Relaxed structures: Fm-3m CaS(100) on Ibam SiSe2(110)

4 cells of CaS(100) on 2 of SiSe2(110), with [001] along [001]; the film is strained by +2.9% and −0.1% in the plane and −0.3% along its normal. The learned potential PET-MAD placed the film on the substrate, for up to three pairs of terminations. DFT then relaxed up to 6 Å on each side of the interface, with the rest of the substrate held and the rest of the film rigid, and the same atoms of each slab alone.

The interface (28 Ca, 28 S, 32 Se and 16 Si atoms), relaxed in r2SCAN+rVV10:
104
Lattice="5.8508 0 0 0 11.3601 0 0 0 51.84" pbc="T T F"
Se 5.833 3.573 6.647
Se 2.908 9.253 6.647
Se 2.906 5.561 7.987
Se 5.831 11.241 7.987
Si 1.444 3.853 8.371
Si 4.37 3.853 8.37
Si 1.444 9.533 8.37
Si 4.37 9.533 8.371
Se 2.905 2.138 8.723
Se 5.83 7.819 8.723
Se 5.833 4.134 10.098
Se 2.908 9.814 10.098
Se 0 0.337 11.767
Se 2.925 6.017 11.767
Se 2.925 2.368 13.033
Se 0 8.048 13.033
Si 1.463 0.674 13.489
Si 4.388 0.674 13.489
Si 1.463 6.354 13.489
Si 4.388 6.354 13.489
Se 0 4.661 13.945
Se 2.925 10.341 13.945
Se 0 1.011 15.21
Se 2.925 6.691 15.21
Se 2.925 2.84 16.866
Se 0 8.52 16.866
Se 0 4.871 18.131
Se 2.925 10.551 18.131
Si 1.463 3.177 18.587
Si 4.388 3.177 18.587
Si 1.463 8.857 18.587
Si 4.388 8.857 18.587
Se 0 1.484 19.044
Se 2.925 7.164 19.044
Se 2.925 3.514 20.309
Se 0 9.194 20.309
Se 5.843 5.339 21.905
Se 2.814 11.047 21.923
Se 2.958 7.382 23.205
Se 5.692 1.723 23.303
Si 1.344 0.044 23.638
Si 4.385 5.645 23.64
Si 1.46 5.717 23.616
Si 4.272 11.326 23.664
Se 2.883 3.992 24.109
Se 5.774 9.668 24.098
Se 0.004 6.037 25.343
Se 2.8 0.333 25.37
S 1.357 1.972 28.204
S 4.271 4.812 28.23
S 1.424 7.653 28.21
S 4.361 10.489 28.237
Ca 4.307 1.978 28.274
Ca 1.371 4.8 28.276
Ca 4.332 7.66 28.317
Ca 1.406 10.478 28.28
Ca 1.379 1.968 31.035
Ca 4.302 4.808 31.044
Ca 1.396 7.648 31.041
Ca 4.322 10.495 31.047
S 4.303 1.971 31.053
S 1.375 4.81 31.055
S 4.322 7.651 31.067
S 1.399 10.488 31.057
S 1.387 1.97 33.876
Ca 4.312 1.97 33.876
Ca 1.387 4.81 33.876
S 4.312 4.81 33.876
S 1.387 7.65 33.876
Ca 4.312 7.65 33.876
Ca 1.387 10.49 33.876
S 4.312 10.49 33.876
Ca 1.387 1.97 36.71
S 4.312 1.97 36.71
S 1.387 4.81 36.71
Ca 4.312 4.81 36.71
Ca 1.387 7.65 36.71
S 4.312 7.65 36.71
S 1.387 10.49 36.71
Ca 4.312 10.49 36.71
S 1.387 1.97 39.545
Ca 4.312 1.97 39.545
Ca 1.387 4.81 39.545
S 4.312 4.81 39.545
S 1.387 7.65 39.545
Ca 4.312 7.65 39.545
Ca 1.387 10.49 39.545
S 4.312 10.49 39.545
Ca 1.392 1.97 42.39
S 4.313 1.971 42.356
S 1.387 4.811 42.356
Ca 4.318 4.81 42.39
Ca 1.392 7.65 42.39
S 4.313 7.651 42.356
S 1.387 10.491 42.356
Ca 4.318 10.49 42.39
Ca 4.317 1.969 45.132
Ca 1.391 4.809 45.132
Ca 4.317 7.649 45.132
Ca 1.391 10.489 45.132
S 1.391 1.971 45.216
S 4.316 4.811 45.216
S 1.391 7.651 45.216
S 4.316 10.491 45.216

The strained slab of Fm-3m CaS(100) alone (28 Ca and 28 S atoms), relaxed in r2SCAN+rVV10:
56
Lattice="5.8508 0 0 0 11.3601 0 0 0 30.24" pbc="T T F"
S 1.382 1.966 6.613
S 4.308 4.806 6.614
S 1.383 7.646 6.613
S 4.309 10.486 6.614
Ca 4.312 1.964 6.699
Ca 1.385 4.804 6.698
Ca 4.309 7.644 6.699
Ca 1.383 10.484 6.699
Ca 1.383 1.965 9.44
Ca 4.306 4.805 9.44
Ca 1.383 7.646 9.44
Ca 4.308 10.485 9.441
S 4.306 1.966 9.473
S 1.381 4.807 9.473
S 4.307 7.647 9.473
S 1.381 10.486 9.473
S 1.38 1.966 12.286
Ca 4.306 1.966 12.286
Ca 1.38 4.806 12.286
S 4.306 4.806 12.286
S 1.38 7.646 12.286
Ca 4.306 7.646 12.286
Ca 1.38 10.486 12.286
S 4.306 10.486 12.286
Ca 1.38 1.966 15.12
S 4.306 1.966 15.12
S 1.38 4.806 15.12
Ca 4.306 4.806 15.12
Ca 1.38 7.646 15.12
S 4.306 7.646 15.12
S 1.38 10.486 15.12
Ca 4.306 10.486 15.12
S 1.38 1.966 17.955
Ca 4.306 1.966 17.955
Ca 1.38 4.806 17.955
S 4.306 4.806 17.955
S 1.38 7.646 17.955
Ca 4.306 7.646 17.955
Ca 1.38 10.486 17.955
S 4.306 10.486 17.955
Ca 1.386 1.966 20.801
S 4.306 1.967 20.766
S 1.381 4.807 20.766
Ca 4.311 4.806 20.801
Ca 1.386 7.646 20.801
S 4.306 7.647 20.766
S 1.381 10.487 20.766
Ca 4.311 10.486 20.801
Ca 4.311 1.965 23.543
Ca 1.385 4.805 23.543
Ca 4.311 7.645 23.543
Ca 1.385 10.485 23.543
S 1.384 1.967 23.627
S 4.31 4.807 23.627
S 1.384 7.647 23.627
S 4.31 10.487 23.627
